Relaxed crystal structures

AlAsSe (Pm), relaxed in r2SCAN+rVV10:
{"group": "Pm", "cell": {"a": 6.388, "b": 3.706, "c": 7.077, "beta": 108.07}, "sites": [["Al", "1a", 0, 0, 0], ["Al", "1b", 0.4533, 0.5, 0.0273], ["As", "1a", 0.2086, 0, 0.3574], ["As", "1b", 0.4757, 0.5, 0.3764], ["Se", "1a", 0.6006, 0, 0.89], ["Se", "1b", 0.0736, 0.5, 0.8082]]}

SiPSe (Pnna), relaxed in r2SCAN+rVV10:
{"group": "Pnna", "cell": {"a": 4.837, "b": 9.569, "c": 12.028}, "sites": [["Si", "4c", 0.25, 0, 0.2706], ["Si", "4d", 0.7098, 0.25, 0.25], ["P", "8e", 0.9197, 0.0798, 0.1492], ["Se", "8e", 0.0656, 0.8385, 0.3883]]}

SiAsSe (Pnna), relaxed in r2SCAN+rVV10:
{"group": "Pnna", "cell": {"a": 4.948, "b": 9.898, "c": 12.034}, "sites": [["Si", "4c", 0.25, 0, 0.2652], ["Si", "4d", 0.702, 0.25, 0.25], ["As", "8e", 0.9271, 0.0889, 0.1358], ["Se", "8e", 0.0638, 0.8469, 0.3846]]}

SiAsSe (C2), relaxed in r2SCAN+rVV10:
{"group": "C2", "cell": {"a": 13.425, "b": 4.925, "c": 9.909, "beta": 113.05}, "sites": [["Si", "2a", 0, 0.702, 0], ["Si", "2b", 0, 0.7956, 0.5], ["Si", "4c", 0.0156, 0.2475, 0.2584], ["As", "4c", 0.8887, 0.9257, 0.1023], ["As", "4c", 0.8889, 0.5688, 0.28], ["Se", "4c", 0.1317, 0.062, 0.4734], ["Se", "4c", 0.131, 0.4352, 0.1658]]}

GePSe (Pnna), relaxed in r2SCAN+rVV10:
{"group": "Pnna", "cell": {"a": 4.96, "b": 9.889, "c": 11.933}, "sites": [["Ge", "4c", 0.25, 0, 0.2711], ["Ge", "4d", 0.7133, 0.25, 0.25], ["P", "8e", 0.9137, 0.0764, 0.144], ["Se", "8e", 0.0733, 0.8356, 0.393]]}

SiAsSe (P21/c), relaxed in r2SCAN+rVV10:
{"group": "P2_1/c", "cell": {"a": 4.943, "b": 9.898, "c": 12.208, "beta": 92.14}, "sites": [["Si", "4e", 0.505, 0.8718, 0.266], ["Si", "4e", 0.9531, 0.1222, 0.2511], ["As", "4e", 0.1705, 0.9619, 0.1386], ["As", "4e", 0.8145, 0.7845, 0.1369], ["Se", "4e", 0.3288, 0.7164, 0.3819], ["Se", "4e", 0.7063, 0.0227, 0.3845]]}

SiAsSe (P2/m), relaxed in r2SCAN+rVV10:
{"group": "P2/m", "cell": {"a": 6.718, "b": 3.717, "c": 6.867, "beta": 117.04}, "sites": [["As", "2m", 0.173, 0, 0.1751], ["Si", "2n", 0.3318, 0.5, 0.0747], ["Se", "2n", 0.7126, 0.5, 0.2762]]}

SbSiSe (Pnna), relaxed in r2SCAN+rVV10:
{"group": "Pnna", "cell": {"a": 5.222, "b": 10.469, "c": 12.585}, "sites": [["Si", "4c", 0.25, 0, 0.2574], ["Si", "4d", 0.6779, 0.25, 0.25], ["Sb", "8e", 0.9308, 0.1026, 0.1222], ["Se", "8e", 0.0665, 0.8575, 0.3734]]}

SiPSe (C2), relaxed in r2SCAN+rVV10:
{"group": "C2", "cell": {"a": 13.284, "b": 4.8, "c": 9.625, "beta": 111.69}, "sites": [["Si", "2a", 0, 0.7098, 0], ["Si", "2b", 0, 0.795, 0.5], ["Si", "4c", 0.0232, 0.2521, 0.2613], ["P", "4c", 0.9039, 0.9225, 0.1213], ["P", "4c", 0.9041, 0.5816, 0.2802], ["Se", "4c", 0.1363, 0.0697, 0.4822], ["Se", "4c", 0.1364, 0.4354, 0.1561]]}

SiPSe (C2), relaxed in rev-vdW-DF2:
{"group": "C2", "cell": {"a": 13.194, "b": 4.81, "c": 9.654, "beta": 112.15}, "sites": [["Si", "2a", 0, 0.7098, 0], ["Si", "2b", 0, 0.7911, 0.5], ["Si", "4c", 0.0225, 0.2497, 0.2611], ["P", "4c", 0.9006, 0.9217, 0.1185], ["P", "4c", 0.9008, 0.5776, 0.2786], ["Se", "4c", 0.1391, 0.0699, 0.4853], ["Se", "4c", 0.139, 0.4309, 0.1569]]}

SiPSe (P21), relaxed in r2SCAN+rVV10:
{"group": "P2_1", "cell": {"a": 9.789, "b": 4.779, "c": 6.066, "beta": 90.83}, "sites": [["Si", "2a", 0.6328, -0.0541, -0.024], ["Si", "2a", 0.8824, 0.5, -0.0212], ["P", "2a", 0.7854, 0.1683, 0.2028], ["P", "2a", 0.9458, 0.8335, 0.2265], ["Se", "2a", 0.2553, 0.1981, 0.2851], ["Se", "2a", 0.5272, 0.674, 0.236]]}

SiPSe (P21/c), relaxed in r2SCAN+rVV10:
{"group": "P2_1/c", "cell": {"a": 4.817, "b": 9.604, "c": 12.212, "beta": 94.13}, "sites": [["Si", "4e", 0.5042, 0.8602, 0.2731], ["Si", "4e", 0.9574, 0.111, 0.2496], ["P", "4e", 0.1525, 0.9403, 0.1527], ["P", "4e", 0.8125, 0.7812, 0.1524], ["Se", "4e", 0.3414, 0.6978, 0.3886], ["Se", "4e", 0.712, 0.0221, 0.3878]]}
